Relaxed point defects in AgCuGa2O4 (P-6m2)

Each is one defect in a periodic cell, named by the atoms that it adds and removes. Nearby atoms may have rearranged, and its site needn't be the most stable one. Unless it was free, the lattice is the bulk crystal's, which may come from another functional.

One Ag vacancy (Ag11Cu12Ga24O48, net moment 1 μB), relaxed in r2SCAN:
95
Lattice="-8.9266 -5.1538 0 8.9266 -5.1538 0 0 0 11.9235" pbc="T T T"
Ag -1.471 -7.753 0
Ag 1.471 -7.753 0
Ag -5.979 -5.157 0
Ag -2.976 -5.154 0
Ag 0 -5.15 0
Ag 2.976 -5.154 0
Ag 5.979 -5.157 0
Ag -4.466 -2.579 0
Ag -1.477 -2.551 0
Ag 1.477 -2.551 0
Ag 4.466 -2.579 0
O -1.486 -7.725 2.103
O 1.486 -7.725 2.103
O -5.947 -5.158 2.103
O -2.976 -5.154 2.11
O 0 -5.151 2.11
O 2.976 -5.154 2.11
O 5.947 -5.158 2.103
O -4.466 -2.579 2.11
O -1.494 -2.578 2.103
O 1.494 -2.578 2.103
O 4.466 -2.579 2.11
O 0 0 2.126
Ga -2.969 -6.877 3.101
Ga 0 -6.871 3.103
Ga 2.969 -6.877 3.101
Ga -7.468 -4.312 3.065
Ga -4.471 -4.298 3.101
Ga -1.486 -4.286 3.101
Ga 1.486 -4.286 3.101
Ga 4.471 -4.298 3.101
Ga 7.468 -4.312 3.065
Ga -2.976 -1.718 3.103
Ga 0 -1.684 3.065
Ga 2.976 -1.718 3.103
O 0 -8.565 4.131
O -4.457 -6.016 4.122
O -1.488 -6.005 4.122
O 1.488 -6.005 4.122
O 4.457 -6.016 4.122
O -5.963 -3.443 4.117
O -2.982 -3.44 4.122
O 0 -3.422 4.117
O 2.982 -3.44 4.122
O 5.963 -3.443 4.117
O -1.509 -0.871 4.131
O 1.509 -0.871 4.131
Cu 0 -8.553 5.962
Cu -4.458 -6.016 5.962
Cu -1.488 -6.007 5.962
Cu 1.488 -6.007 5.962
Cu 4.458 -6.016 5.962
Cu -5.969 -3.446 5.962
Cu -2.981 -3.439 5.962
Cu 0 -3.416 5.962
Cu 2.981 -3.439 5.962
Cu 5.969 -3.446 5.962
Cu -1.519 -0.877 5.962
Cu 1.519 -0.877 5.962
O 0 -8.565 7.793
O -4.457 -6.016 7.802
O -1.488 -6.005 7.802
O 1.488 -6.005 7.802
O 4.457 -6.016 7.802
O -5.963 -3.443 7.806
O -2.982 -3.44 7.802
O 0 -3.422 7.806
O 2.982 -3.44 7.802
O 5.963 -3.443 7.806
O -1.509 -0.871 7.793
O 1.509 -0.871 7.793
Ga -2.969 -6.877 8.822
Ga 0 -6.871 8.821
Ga 2.969 -6.877 8.822
Ga -4.471 -4.298 8.822
Ga -1.486 -4.286 8.822
Ga 1.486 -4.286 8.822
Ga 4.471 -4.298 8.822
Ga -2.976 -1.718 8.821
Ga 2.976 -1.718 8.821
Ga -7.468 -4.312 8.858
Ga 7.468 -4.312 8.858
Ga 0 -1.684 8.858
O -1.486 -7.725 9.821
O 1.486 -7.725 9.821
O -5.947 -5.158 9.821
O -2.976 -5.154 9.813
O 0 -5.151 9.813
O 2.976 -5.154 9.813
O 5.947 -5.158 9.821
O -4.466 -2.579 9.813
O -1.494 -2.578 9.821
O 1.494 -2.578 9.821
O 4.466 -2.579 9.813
O 0 0 9.798

One interstitial H atom (Ag3Cu3Ga6HO12, net moment 1 μB), relaxed in r2SCAN with the lattice free:
25
Lattice="-4.4775 -2.5851 0 4.4775 -2.5851 0 0 0 11.999" pbc="T T T"
O -1.493 -2.586 2.095
O 1.492 -2.586 2.095
O 0 -0.001 2.113
Ga -2.985 -1.724 3.103
Ga 0 -1.725 3.103
Ga 2.985 -1.724 3.103
O 0 -3.423 4.117
O -1.514 -0.875 4.117
O 1.514 -0.875 4.117
Cu 0 -3.481 5.995
Cu -1.464 -0.846 5.995
Cu 1.463 -0.846 5.995
H 0 -0.001 5.995
O 0 -3.423 7.873
O -1.514 -0.875 7.873
O 1.514 -0.875 7.873
Ga -2.985 -1.724 8.887
Ga 0 -1.725 8.887
Ga 2.985 -1.724 8.887
O -1.493 -2.586 9.895
O 1.492 -2.586 9.895
O 0 -0.001 9.876
Ag -1.493 -2.586 11.994
Ag 1.492 -2.586 11.994
Ag 0 -0.001 11.994

Zn in place of one Ga atom (Ag12Cu12Ga23O48Zn, charge -1), relaxed in r2SCAN:
96
Lattice="8.9266 5.1538 0 0 10.3076 0 0 0 11.9235" pbc="T T T"
Ag 1.487 2.586 0.002
Ag 4.464 2.577 -0.001
Ag 8.917 5.148 0.001
Ag -0.001 5.153 0.004
Ag 2.976 5.154 0.005
Ag 5.95 5.152 0.004
Ag 1.487 7.73 -0.001
Ag 4.464 7.729 0.005
Ag 7.439 7.73 -0.001
Ag 2.984 10.303 0.001
Ag 5.952 10.307 0.005
Ag 7.438 12.882 0.005
O 4.476 2.583 2.082
O 1.487 2.669 2.065
O 2.98 5.161 2.094
O 5.94 5.153 2.093
O 1.487 7.713 2.082
O 4.467 7.719 2.095
O 7.425 7.737 2.082
O 3.055 10.259 2.065
O 5.96 10.307 2.094
O 8.92 10.314 2.093
O 7.432 12.873 2.095
O 8.845 15.413 2.064
Zn 1.488 0.858 3.103
Ga 0.006 3.424 3.099
Ga 2.969 3.424 3.097
Ga 5.952 3.435 3.1
Ga 1.487 6.009 3.099
Ga 4.464 6.01 3.1
Ga 7.45 6.01 3.096
Ga 0.005 8.597 3.096
Ga 2.97 8.598 3.098
Ga 5.95 8.588 3.099
Ga 4.452 11.164 3.097
Ga 7.439 11.164 3.1
O 1.489 4.305 4.119
O 4.469 4.3 4.109
O 2.981 6.86 4.107
O 5.942 6.87 4.108
O 8.845 6.916 4.128
O 1.487 9.351 4.128
O 4.475 9.439 4.118
O 7.434 9.453 4.109
O 5.962 12.024 4.107
O 8.923 12.014 4.108
O 3.059 12.071 4.129
O 7.429 14.594 4.118
Cu 3.014 1.74 5.959
Cu 1.49 4.302 5.962
Cu 4.461 4.297 5.957
Cu 7.437 4.293 5.961
Cu 2.977 6.866 5.956
Cu 5.948 6.869 5.956
Cu 8.886 6.887 5.958
Cu 1.482 9.406 5.958
Cu 4.47 9.444 5.961
Cu 7.434 9.451 5.957
Cu 5.95 12.023 5.956
Cu 8.924 12.023 5.956
O 2.975 1.718 7.813
O 1.487 4.296 7.815
O 4.462 4.296 7.813
O 7.437 4.295 7.815
O 2.975 6.872 7.812
O 5.95 6.871 7.812
O 8.924 6.872 7.812
O 1.486 9.448 7.813
O 4.463 9.448 7.815
O 7.438 9.449 7.813
O 5.95 12.025 7.812
O 8.925 12.025 7.812
Ga 1.486 0.859 8.816
Ga 2.974 3.435 8.821
Ga 5.95 3.436 8.82
Ga 1.486 6.014 8.821
Ga 4.462 6.014 8.821
Ga 7.438 6.014 8.821
Ga 2.973 8.59 8.82
Ga 5.95 8.589 8.821
Ga 8.925 8.589 8.821
Ga 4.461 11.167 8.821
Ga 7.437 11.167 8.821
Ga 8.926 13.744 8.821
O 0 0.001 9.825
O 1.486 2.575 9.825
O 4.463 2.578 9.824
O 2.974 5.154 9.825
O 5.949 5.154 9.825
O 1.486 7.73 9.824
O 4.461 7.731 9.826
O 7.436 7.732 9.825
O 2.972 10.309 9.824
O 5.949 10.308 9.825
O 8.925 10.308 9.825
O 7.437 12.885 9.826

One interstitial He atom (Ag3Cu3Ga6HeO12), relaxed in r2SCAN with the lattice free:
25
Lattice="-4.4931 -2.5941 0 4.4931 -2.5941 0 0 0 11.9368" pbc="T T T"
O -1.498 -2.614 2.087
O 1.498 -2.614 2.123
O 0 -0.02 2.087
Ga -2.996 -1.752 3.098
Ga -0.003 -1.748 3.098
Ga 2.998 -1.748 3.098
O -0.029 -3.495 4.11
O -2.996 -3.446 4.11
O -1.469 -0.901 4.11
He 1.498 -2.614 5.944
Cu -0.306 -3.656 5.965
Cu -2.996 -3.125 5.965
Cu -1.192 -1.061 5.965
O -0.028 -3.495 7.819
O -2.996 -3.447 7.819
O -1.47 -0.901 7.819
Ga -2.996 -1.752 8.831
Ga -0.002 -1.748 8.831
Ga 2.998 -1.748 8.831
O -1.498 -2.614 9.842
O 1.498 -2.614 9.807
O 0 -0.02 9.842
Ag -1.498 -2.614 11.932
Ag 1.498 -2.614 11.933
Ag 0 -0.02 11.932
